Relaxed crystal structures

Ti2AlO (P63/mmc), no spin, relaxed in r2SCAN:
{"group": "P6_3/mmc", "cell": {"a": 2.892, "c": 14.131}, "sites": [["Ti", "4f", "1/3", "2/3", 0.0937], ["Al", "2d", "1/3", "2/3", 0.75], ["O", "2a", 0, 0, 0]]}

Ti2WO (P4/nmm), relaxed in r2SCAN:
{"group": "P4/nmm", "origin": 2, "cell": {"a": 3.08, "c": 10.966}, "sites": [["W", "2c", 0.25, 0.25, 0.0707], ["Ti", "2c", 0.25, 0.25, 0.781], ["Ti", "2c", 0.25, 0.25, 0.385], ["O", "2c", 0.25, 0.25, 0.5844]]}

ScTi2O (P4/nmm), relaxed in r2SCAN:
{"group": "P4/nmm", "origin": 2, "cell": {"a": 3.16, "c": 11.545}, "sites": [["Ti", "2c", 0.25, 0.25, 0.0758], ["Ti", "2c", 0.25, 0.25, 0.7803], ["Sc", "2c", 0.25, 0.25, 0.3963], ["O", "2c", 0.25, 0.25, 0.5875]]}

Ti2BO (I41/amd), relaxed in r2SCAN:
{"group": "I4_1/amd", "origin": 2, "cell": {"a": 3.045, "c": 34.429}, "sites": [["Ti", "8e", 0, 0.25, 0.5363], ["Ti", "8e", 0, 0.25, 0.0878], ["B", "8e", 0, 0.25, 0.0145], ["O", "8e", 0, 0.25, 0.5982]]}

Ti2BO (Pmmm), relaxed in r2SCAN:
{"group": "Pmmm", "cell": {"a": 3.086, "b": 2.988, "c": 17.411}, "sites": [["Ti", "1a", 0, 0, 0], ["Ti", "2r", 0, 0.5, 0.148], ["Ti", "2s", 0.5, 0, 0.2497], ["Ti", "2r", 0, 0.5, 0.3973], ["Ti", "1d", 0.5, 0, 0.5], ["B", "2t", 0.5, 0.5, 0.0505], ["B", "2s", 0.5, 0, 0.1043], ["O", "2r", 0, 0.5, 0.2706], ["O", "2s", 0.5, 0, 0.3757]]}

Ti2BO (R-3m), relaxed in r2SCAN:
{"group": "R-3m", "cell": {"a": 2.968, "c": 32.067}, "sites": [["Ti", "6c", 0, 0, 0.0488], ["Ti", "6c", 0, 0, 0.2006], ["B", "6c", 0, 0, 0.333], ["O", "6c", 0, 0, 0.4255]]}

Ti2BO (P-6m2), relaxed in r2SCAN:
{"group": "P-6m2", "cell": {"a": 2.96, "c": 21.461}, "sites": [["Ti", "1a", 0, 0, 0], ["Ti", "2g", 0, 0, 0.1491], ["Ti", "2h", "1/3", "2/3", 0.2748], ["Ti", "2g", 0, 0, 0.3759], ["Ti", "1d", "1/3", "2/3", 0.5], ["B", "2h", "1/3", "2/3", 0.0761], ["B", "2i", "2/3", "1/3", 0.0751], ["O", "2i", "2/3", "1/3", 0.2135], ["O", "2i", "2/3", "1/3", 0.4385]]}

Ti2AuO (P63/mmc), relaxed in r2SCAN:
{"group": "P6_3/mmc", "cell": {"a": 3.092, "c": 13.027}, "sites": [["Ti", "4f", "1/3", "2/3", 0.0845], ["Au", "2d", "1/3", "2/3", 0.75], ["O", "2a", 0, 0, 0]]}

Ti2CuO (P4/nmm), relaxed in r2SCAN:
{"group": "P4/nmm", "origin": 2, "cell": {"a": 2.981, "c": 10.577}, "sites": [["Cu", "2c", 0.25, 0.25, 0.0606], ["Ti", "2c", 0.25, 0.25, 0.7959], ["Ti", "2c", 0.25, 0.25, 0.377], ["O", "2c", 0.25, 0.25, 0.5872]]}
